Relaxed structures: Fd-3m Ge(100) on P63/mmc LiO(10-12)

5 cells of Ge(100) on 3 of LiO(10-12), with [031] along [10-1-1]; the film is strained by +4.0% and +3.7% in the plane and −3.5% along its normal. The learned potential PET-MAD placed the film on the substrate, for up to three pairs of terminations. DFT then relaxed up to 6 Å on each side of the interface, with the rest of the substrate held and the rest of the film rigid, and the same atoms of each slab alone.

The interface (Ge80H10Li96O96), relaxed in r2SCAN+rVV10:
282
Lattice="0 9.2752 0 -9.3014 0 0 0 0 53.76" pbc="T T F"
O -9.299 1.157 6.919
O -6.198 1.157 6.919
O -3.098 1.157 6.919
Li -7.743 5.266 7.145
Li -4.643 5.266 7.145
Li -1.542 5.266 7.145
O -9.292 6.235 7.407
O -6.191 6.235 7.407
O -3.091 6.235 7.407
Li -7.757 7.879 7.566
Li -4.657 7.879 7.566
Li -1.556 7.879 7.566
O -6.203 9.116 7.679
O -3.103 9.116 7.679
O -0.003 9.116 7.679
Li -7.75 0.949 7.798
Li -4.65 0.949 7.798
Li -1.549 0.949 7.798
Li -9.297 2.794 7.838
Li -6.197 2.794 7.838
Li -3.096 2.794 7.838
O -9.295 4.901 8.177
O -6.194 4.901 8.177
O -3.094 4.901 8.177
O -7.747 2.675 9.003
O -4.646 2.675 9.003
O -1.546 2.675 9.003
Li -9.299 6.639 9.314
Li -6.198 6.639 9.314
Li -3.098 6.639 9.314
O -7.749 7.758 9.653
O -4.648 7.758 9.653
O -1.548 7.758 9.653
Li -6.206 9.221 9.687
Li -3.105 9.221 9.687
Li -0.005 9.221 9.687
O -7.751 1.393 9.821
O -4.651 1.393 9.821
O -1.55 1.393 9.821
Li -7.755 4.547 9.777
Li -4.654 4.547 9.777
Li -1.554 4.547 9.777
Li -6.201 2.482 10.171
Li -3.1 2.482 10.171
Li 0 2.482 10.171
O -7.749 6.489 10.5
O -4.649 6.489 10.5
O -1.548 6.489 10.5
O -9.3 4.193 11.118
O -6.199 4.193 11.118
O -3.099 4.193 11.118
Li -7.751 8.199 11.543
Li -4.651 8.199 11.543
Li -1.55 8.199 11.543
O -6.201 0.07 11.827
O -3.1 0.07 11.827
O 0 0.07 11.827
Li -7.751 1.502 11.908
Li -4.651 1.502 11.908
Li -1.55 1.502 11.908
Li -6.201 6.14 11.908
Li -3.1 6.14 11.908
Li 0 6.14 11.908
O -6.201 2.934 11.989
O -3.1 2.934 11.989
O 0 2.934 11.989
Li -7.751 4.08 12.273
Li -4.651 4.08 12.273
Li -1.55 4.08 12.273
O -6.201 8.09 12.719
O -3.1 8.09 12.719
O 0 8.09 12.719
O -7.751 5.744 13.287
O -4.651 5.744 13.287
O -1.55 5.744 13.287
Li -6.201 0.479 13.732
Li -3.1 0.479 13.732
Li 0 0.479 13.732
O -7.751 1.625 14.017
O -4.651 1.625 14.017
O -1.55 1.625 14.017
Li -6.201 3.057 14.097
Li -3.1 3.057 14.097
Li 0 3.057 14.097
Li -7.751 7.694 14.097
Li -4.651 7.694 14.097
Li -1.55 7.694 14.097
O -7.751 4.489 14.178
O -4.651 4.489 14.178
O -1.55 4.489 14.178
Li -6.201 5.635 14.462
Li -3.1 5.635 14.462
Li 0 5.635 14.462
O -7.751 0.369 14.908
O -4.651 0.369 14.908
O -1.55 0.369 14.908
O -6.201 7.299 15.476
O -3.1 7.299 15.476
O 0 7.299 15.476
Li -7.751 2.033 15.922
Li -4.651 2.033 15.922
Li -1.55 2.033 15.922
O -6.201 3.179 16.206
O -3.1 3.179 16.206
O 0 3.179 16.206
Li -7.751 4.611 16.287
Li -4.651 4.611 16.287
Li -1.55 4.611 16.287
Li -6.201 9.249 16.287
Li -3.1 9.249 16.287
Li 0 9.249 16.287
O -6.201 6.043 16.367
O -3.1 6.043 16.367
O 0 6.043 16.367
Li -7.751 7.189 16.651
Li -4.651 7.189 16.651
Li -1.55 7.189 16.651
O -6.201 1.924 17.097
O -3.1 1.924 17.097
O 0 1.924 17.097
O -7.751 8.853 17.665
O -4.651 8.853 17.665
O -1.55 8.853 17.665
Li -6.201 3.588 18.111
Li -3.1 3.588 18.111
Li 0 3.588 18.111
O -7.751 4.734 18.395
O -4.651 4.734 18.395
O -1.55 4.734 18.395
Li -7.751 1.528 18.476
Li -4.651 1.528 18.476
Li -1.55 1.528 18.476
Li -6.201 6.166 18.476
Li -3.1 6.166 18.476
Li 0 6.166 18.476
O -7.751 7.598 18.557
O -4.651 7.598 18.557
O -1.55 7.598 18.557
Li -6.201 8.744 18.841
Li -3.1 8.744 18.841
Li 0 8.744 18.841
O -1.559 3.477 19.23
O -7.767 3.473 19.274
O -4.644 3.487 19.273
O -9.219 1.114 19.85
O -3.078 1.095 19.796
O -6.181 1.104 20.004
Li -1.548 5.198 20.234
Li -7.682 5.114 20.275
Li -4.637 5.142 20.327
Li -0.188 3.123 20.523
O -3.143 6.336 20.523
O -9.228 6.243 20.594
Li -4.593 7.71 20.59
Li -2.989 3.033 20.747
Li -7.784 7.704 20.711
O -3.073 9.171 20.748
O -6.186 6.289 20.797
O -9.236 9.214 20.821
Li -5.762 3.048 20.88
Li -1.715 7.694 20.858
O -6.195 9.149 20.912
Li -1.529 1.077 20.974
Li -4.517 1.032 21.062
Li -7.76 1.163 21.09
O -3.054 5.104 21.389
O -9.245 4.98 21.462
O -6.208 4.991 21.601
O -1.34 2.676 21.854
O -4.357 2.573 22.087
Li -1.565 4.38 22.436
Li -0.182 6.577 22.469
Li -7.732 4.365 22.585
Li -4.308 4.318 22.747
O -7.728 2.455 22.784
Li -3.065 6.411 22.844
Li -6.285 6.535 22.825
O -1.649 7.54 22.775
Li -0.395 8.861 22.77
O -7.886 7.817 22.935
Li -6.465 9.131 22.913
Li -2.652 2.408 23.093
Li -0.264 2.186 23.175
Li -2.809 8.851 23.295
Li -5.014 1.663 23.384
O -6.865 1.685 23.722
O -4.788 5.948 23.727
O -4.755 9.091 23.757
O -1.355 0.878 23.898
O -8.181 6.678 23.869
O -2.593 4.109 23.983
O -3.922 6.485 24.795
Ge -3.097 4.948 25.399
Ge -0.936 0.377 25.52
Ge -8.914 7.367 25.479
Ge -5.079 9.032 25.492
Ge -6.51 2.012 25.584
Ge -4.955 3.802 26.587
Ge -8.668 1.896 26.747
Ge -1.165 5.798 26.686
Ge -6.778 7.656 26.707
Ge -3.027 0.122 26.837
Ge -0.226 3.893 28.025
Ge -5.862 5.695 27.987
Ge -3.927 2.073 28.106
Ge -7.668 0.152 28.221
Ge -2.145 7.529 28.189
Ge -7.681 4.802 29.442
Ge -5.782 1.112 29.5
Ge -2.071 2.979 29.468
Ge -4.026 6.602 29.474
Ge -0.265 8.495 29.519
Ge -1.178 1.086 30.854
Ge -6.759 2.941 30.854
Ge -3.038 4.796 30.854
Ge -8.619 6.651 30.854
Ge -4.899 8.507 30.854
Ge -3.038 0.159 32.217
Ge -8.619 2.014 32.217
Ge -4.899 3.869 32.217
Ge -1.178 5.724 32.217
Ge -6.759 7.579 32.217
Ge -7.689 0.159 33.585
Ge -3.969 2.014 33.585
Ge -0.248 3.869 33.585
Ge -5.829 5.724 33.585
Ge -2.108 7.579 33.585
Ge -5.829 1.087 34.948
Ge -2.108 2.942 34.948
Ge -7.689 4.797 34.948
Ge -3.969 6.652 34.948
Ge -0.248 8.507 34.948
Ge -1.178 1.086 36.316
Ge -6.759 2.941 36.316
Ge -3.038 4.796 36.316
Ge -8.619 6.651 36.316
Ge -4.899 8.507 36.316
Ge -3.038 0.159 37.678
Ge -8.619 2.014 37.678
Ge -4.899 3.869 37.678
Ge -1.178 5.724 37.678
Ge -6.759 7.579 37.678
Ge -7.689 0.159 39.046
Ge -3.969 2.014 39.046
Ge -0.248 3.869 39.046
Ge -5.829 5.724 39.046
Ge -2.108 7.579 39.046
Ge -5.829 1.087 40.409
Ge -2.108 2.942 40.409
Ge -7.689 4.797 40.409
Ge -3.969 6.652 40.409
Ge -0.248 8.507 40.409
Ge -1.173 1.088 41.781
Ge -6.754 2.943 41.781
Ge -3.034 4.799 41.781
Ge -8.615 6.654 41.781
Ge -4.894 8.509 41.781
Ge -3.032 0.157 43.155
Ge -8.613 2.012 43.155
Ge -4.892 3.867 43.155
Ge -1.171 5.723 43.155
Ge -6.752 7.578 43.155
Ge -7.681 0.158 44.519
Ge -3.961 2.013 44.519
Ge -0.24 3.868 44.519
Ge -5.821 5.723 44.519
Ge -2.101 7.578 44.519
Ge -5.822 1.09 45.846
Ge -2.102 2.945 45.846
Ge -7.683 4.8 45.846
Ge -3.962 6.655 45.846
Ge -0.241 8.51 45.846
H -5.295 0.012 46.785
H -0.782 0.317 46.772
H -1.574 1.867 46.785
H -6.363 2.172 46.772
H -7.155 3.722 46.785
H -2.643 4.027 46.772
H -3.435 5.577 46.785
H -8.223 5.882 46.772
H -9.015 7.432 46.785
H -4.503 7.737 46.772

The strained slab of Fd-3m Ge(100) alone (Ge80H10), relaxed in r2SCAN+rVV10:
90
Lattice="0 9.2752 0 -9.3014 0 0 0 0 35.84" pbc="T T F"
Ge -8.759 7.482 7.138
Ge -4.526 8.074 7.128
Ge -6.202 2.246 7.482
Ge -0.587 0.305 7.926
Ge -3.378 5.936 7.861
Ge -2.999 0.188 8.612
Ge -8.433 2.224 8.576
Ge -4.924 4.107 8.569
Ge -0.993 6.07 8.599
Ge -6.642 7.767 8.561
Ge -3.85 2.19 9.924
Ge -0.173 4.074 9.933
Ge -7.455 0.327 10.048
Ge -5.852 5.92 10.041
Ge -2.019 7.755 10.164
Ge -5.663 1.305 11.423
Ge -2.004 3.135 11.352
Ge -7.647 4.947 11.416
Ge -3.943 6.815 11.428
Ge -0.089 8.701 11.424
Ge -1.076 1.271 12.787
Ge -6.657 3.126 12.787
Ge -2.937 4.981 12.787
Ge -8.517 6.836 12.787
Ge -4.797 8.691 12.787
Ge -2.937 0.344 14.149
Ge -8.517 2.199 14.149
Ge -4.797 4.054 14.149
Ge -1.076 5.909 14.149
Ge -6.657 7.764 14.149
Ge -7.587 0.344 15.517
Ge -3.867 2.199 15.517
Ge -0.146 4.054 15.517
Ge -5.727 5.909 15.517
Ge -2.006 7.764 15.517
Ge -5.727 1.272 16.88
Ge -2.006 3.127 16.88
Ge -7.587 4.982 16.88
Ge -3.867 6.837 16.88
Ge -0.146 8.692 16.88
Ge -1.076 1.271 18.248
Ge -6.657 3.126 18.248
Ge -2.937 4.981 18.248
Ge -8.517 6.836 18.248
Ge -4.797 8.691 18.248
Ge -2.937 0.344 19.611
Ge -8.517 2.199 19.611
Ge -4.797 4.054 19.611
Ge -1.076 5.909 19.611
Ge -6.657 7.764 19.611
Ge -7.587 0.344 20.979
Ge -3.867 2.199 20.979
Ge -0.146 4.054 20.979
Ge -5.727 5.909 20.979
Ge -2.006 7.764 20.979
Ge -5.727 1.272 22.341
Ge -2.006 3.127 22.341
Ge -7.587 4.982 22.341
Ge -3.867 6.837 22.341
Ge -0.146 8.692 22.341
Ge -1.072 1.273 23.713
Ge -6.652 3.128 23.713
Ge -2.932 4.983 23.713
Ge -8.513 6.838 23.713
Ge -4.792 8.693 23.713
Ge -2.93 0.342 25.087
Ge -8.511 2.197 25.087
Ge -4.79 4.052 25.087
Ge -1.069 5.907 25.087
Ge -6.65 7.762 25.087
Ge -7.58 0.342 26.451
Ge -3.859 2.197 26.451
Ge -0.138 4.052 26.451
Ge -5.719 5.907 26.451
Ge -1.999 7.763 26.451
Ge -5.72 1.275 27.779
Ge -2 3.13 27.779
Ge -7.581 4.985 27.779
Ge -3.86 6.84 27.779
Ge -0.14 8.695 27.779
H -5.193 0.197 28.718
H -0.68 0.502 28.704
H -1.473 2.052 28.718
H -6.261 2.357 28.704
H -7.053 3.907 28.718
H -2.541 4.212 28.704
H -3.333 5.762 28.718
H -8.122 6.067 28.704
H -8.914 7.617 28.718
H -4.401 7.922 28.704

The interface (Ge80H10Li96O96), relaxed in r2SCAN+rVV10:
282
Lattice="0 9.2752 0 -9.3014 0 0 0 0 56" pbc="T T F"
O -7.748 4.568 7.429
O -4.647 4.568 7.429
O -1.547 4.568 7.429
Li -6.262 2.396 7.64
Li -3.161 2.396 7.64
Li -0.061 2.396 7.64
Li -6.2 5.44 7.644
Li -3.1 5.44 7.644
Li 0.001 5.44 7.644
O -7.8 3.331 8.298
O -4.699 3.331 8.298
O -1.599 3.331 8.298
O -9.287 1.087 8.971
O -6.186 1.087 8.971
O -3.086 1.087 8.971
Li -7.752 4.984 9.35
Li -4.652 4.984 9.35
Li -1.551 4.984 9.35
O -9.298 6.206 9.512
O -6.198 6.206 9.512
O -3.097 6.206 9.512
Li -7.762 7.777 9.717
Li -4.662 7.777 9.717
Li -1.562 7.777 9.717
O -6.206 9.04 9.686
O -3.105 9.04 9.686
O -0.005 9.04 9.686
Li -9.295 2.962 9.838
Li -6.195 2.962 9.838
Li -3.094 2.962 9.838
Li -7.743 0.962 9.941
Li -4.642 0.962 9.941
Li -1.542 0.962 9.941
O -6.205 4.991 10.452
O -3.104 4.991 10.452
O -0.004 4.991 10.452
O -7.746 2.649 11.088
O -4.645 2.649 11.088
O -1.545 2.649 11.088
Li -6.202 6.637 11.462
Li -3.101 6.637 11.462
Li -0.001 6.637 11.462
O -7.75 7.772 11.75
O -4.65 7.772 11.75
O -1.55 7.772 11.75
Li -6.205 9.22 11.789
Li -3.104 9.22 11.789
Li -0.004 9.22 11.789
O -7.75 1.369 11.914
O -4.649 1.369 11.914
O -1.549 1.369 11.914
Li -7.755 4.575 11.89
Li -4.655 4.575 11.89
Li -1.554 4.575 11.89
Li -9.3 2.489 12.242
Li -6.199 2.489 12.242
Li -3.099 2.489 12.242
O -7.751 6.535 12.642
O -4.651 6.535 12.642
O -1.55 6.535 12.642
O -6.201 4.189 13.21
O -3.1 4.189 13.21
O 0 4.189 13.21
Li -7.751 8.199 13.655
Li -4.651 8.199 13.655
Li -1.55 8.199 13.655
O -6.201 0.07 13.939
O -3.1 0.07 13.939
O 0 0.07 13.939
Li -7.751 1.502 14.02
Li -4.651 1.502 14.02
Li -1.55 1.502 14.02
Li -6.201 6.14 14.02
Li -3.1 6.14 14.02
Li 0 6.14 14.02
O -6.201 2.934 14.101
O -3.1 2.934 14.101
O 0 2.934 14.101
Li -7.751 4.08 14.385
Li -4.651 4.08 14.385
Li -1.55 4.08 14.385
O -6.201 8.09 14.831
O -3.1 8.09 14.831
O 0 8.09 14.831
O -7.751 5.744 15.399
O -4.651 5.744 15.399
O -1.55 5.744 15.399
Li -6.201 0.479 15.845
Li -3.1 0.479 15.845
Li 0 0.479 15.845
O -7.751 1.625 16.129
O -4.651 1.625 16.129
O -1.55 1.625 16.129
Li -6.201 3.057 16.209
Li -3.1 3.057 16.209
Li 0 3.057 16.209
Li -7.751 7.694 16.209
Li -4.651 7.694 16.209
Li -1.55 7.694 16.209
O -7.751 4.489 16.29
O -4.651 4.489 16.29
O -1.55 4.489 16.29
Li -6.201 5.635 16.574
Li -3.1 5.635 16.574
Li 0 5.635 16.574
O -7.751 0.369 17.02
O -4.651 0.369 17.02
O -1.55 0.369 17.02
O -6.201 7.299 17.588
O -3.1 7.299 17.588
O 0 7.299 17.588
Li -7.751 2.033 18.034
Li -4.651 2.033 18.034
Li -1.55 2.033 18.034
O -6.201 3.179 18.318
O -3.1 3.179 18.318
O 0 3.179 18.318
Li -7.751 4.611 18.399
Li -4.651 4.611 18.399
Li -1.55 4.611 18.399
Li -6.201 9.249 18.399
Li -3.1 9.249 18.399
Li 0 9.249 18.399
O -6.201 6.043 18.48
O -3.1 6.043 18.48
O 0 6.043 18.48
Li -7.751 7.189 18.764
Li -4.651 7.189 18.764
Li -1.55 7.189 18.764
O -6.201 1.924 19.209
O -3.1 1.924 19.209
O 0 1.924 19.209
O -7.751 8.853 19.777
O -4.651 8.853 19.777
O -1.55 8.853 19.777
Li -9.29 3.588 20.207
Li -6.206 3.587 20.231
Li -3.095 3.592 20.229
O -1.538 4.712 20.506
O -7.754 4.753 20.497
O -4.648 4.763 20.475
Li -7.737 1.52 20.645
Li -4.679 1.547 20.575
Li -1.541 1.544 20.596
Li -6.192 6.181 20.564
Li -3.106 6.192 20.585
Li 0 6.178 20.579
O -7.762 7.594 20.647
O -4.632 7.609 20.664
O -1.557 7.618 20.679
Li -6.202 8.733 20.93
Li -9.297 8.763 20.974
Li -3.102 8.772 20.989
O -7.738 3.509 21.381
O -4.667 3.513 21.35
O -1.526 3.46 21.393
O -6.245 1.113 21.949
O -9.286 1.144 22.02
O -3.079 1.136 21.988
Li -1.554 5.173 22.338
Li -7.721 5.206 22.359
Li -4.666 5.212 22.351
Li -9.145 3.103 22.7
O -6.195 6.334 22.745
O -3.09 6.324 22.706
Li -7.732 7.685 22.742
Li -3.322 3.066 22.776
O -0.004 6.277 22.751
Li -4.67 7.69 22.798
Li -1.538 7.658 22.775
O -6.206 9.104 22.781
Li -6.129 3.071 22.932
O -9.293 9.156 22.886
O -3.105 9.26 22.998
Li -4.741 1.007 23.069
Li -1.511 1.002 23.145
Li -7.686 0.894 23.323
O -3.102 5.032 23.493
O -0.012 5.005 23.579
O -6.189 5.093 23.607
O -4.621 2.592 24.125
O -7.778 2.808 24.28
O -1.556 2.542 24.479
Li -4.594 4.384 24.529
Li -1.62 4.547 24.556
Li -7.741 4.696 24.621
Li -3.409 1.396 24.888
O -7.532 1.553 25.093
Li -5.766 1.762 25.245
Li -9.209 1.998 25.175
O -1.7 1.695 25.722
O -4.709 0.301 25.826
Ge -2.673 4.881 27.046
Ge -8.219 6.507 26.966
Ge -1.646 2.557 27.399
Ge -4.764 9.079 27.429
Ge -7.028 4.395 27.693
Ge -8.577 2.611 28.395
Ge -4.658 4.427 28.534
Ge -0.983 6.123 28.453
Ge -6.738 7.927 28.453
Ge -2.862 0.757 28.666
Ge -7.605 0.672 29.769
Ge -1.873 8.049 29.846
Ge -3.95 2.531 30.018
Ge -0.122 4.396 29.989
Ge -5.626 6.278 29.959
Ge -5.791 1.552 31.288
Ge -2.001 3.443 31.314
Ge -7.519 5.316 31.3
Ge -3.752 7.193 31.282
Ge -0.092 9.018 31.259
Ge -1.043 1.592 32.665
Ge -6.623 3.447 32.665
Ge -2.903 5.302 32.665
Ge -8.484 7.157 32.665
Ge -4.763 9.013 32.665
Ge -2.903 0.665 34.028
Ge -8.484 2.52 34.028
Ge -4.763 4.375 34.028
Ge -1.043 6.23 34.028
Ge -6.623 8.085 34.028
Ge -7.554 0.665 35.396
Ge -3.833 2.52 35.396
Ge -0.113 4.375 35.396
Ge -5.693 6.23 35.396
Ge -1.973 8.085 35.396
Ge -5.693 1.593 36.758
Ge -1.973 3.448 36.758
Ge -7.554 5.303 36.758
Ge -3.833 7.158 36.758
Ge -0.113 9.013 36.758
Ge -1.043 1.592 38.126
Ge -6.623 3.447 38.126
Ge -2.903 5.302 38.126
Ge -8.484 7.157 38.126
Ge -4.763 9.013 38.126
Ge -2.903 0.665 39.489
Ge -8.484 2.52 39.489
Ge -4.763 4.375 39.489
Ge -1.043 6.23 39.489
Ge -6.623 8.085 39.489
Ge -7.554 0.665 40.857
Ge -3.833 2.52 40.857
Ge -0.113 4.375 40.857
Ge -5.693 6.23 40.857
Ge -1.973 8.085 40.857
Ge -5.693 1.593 42.219
Ge -1.973 3.448 42.219
Ge -7.554 5.303 42.219
Ge -3.833 7.158 42.219
Ge -0.113 9.013 42.219
Ge -1.038 1.594 43.592
Ge -6.619 3.45 43.592
Ge -2.898 5.305 43.592
Ge -8.479 7.16 43.592
Ge -4.759 9.015 43.592
Ge -2.896 0.663 44.965
Ge -8.477 2.518 44.965
Ge -4.756 4.373 44.965
Ge -1.036 6.229 44.965
Ge -6.617 8.084 44.965
Ge -7.546 0.664 46.329
Ge -3.825 2.519 46.329
Ge -0.105 4.374 46.329
Ge -5.686 6.229 46.329
Ge -1.965 8.084 46.329
Ge -5.687 1.596 47.657
Ge -1.966 3.451 47.657
Ge -7.547 5.306 47.657
Ge -3.826 7.161 47.657
Ge -0.106 9.016 47.657
H -5.16 0.518 48.596
H -0.647 0.823 48.582
H -1.439 2.373 48.596
H -6.228 2.678 48.582
H -7.02 4.228 48.596
H -2.507 4.533 48.582
H -3.299 6.083 48.596
H -8.088 6.388 48.582
H -8.88 7.938 48.596
H -4.367 8.243 48.582
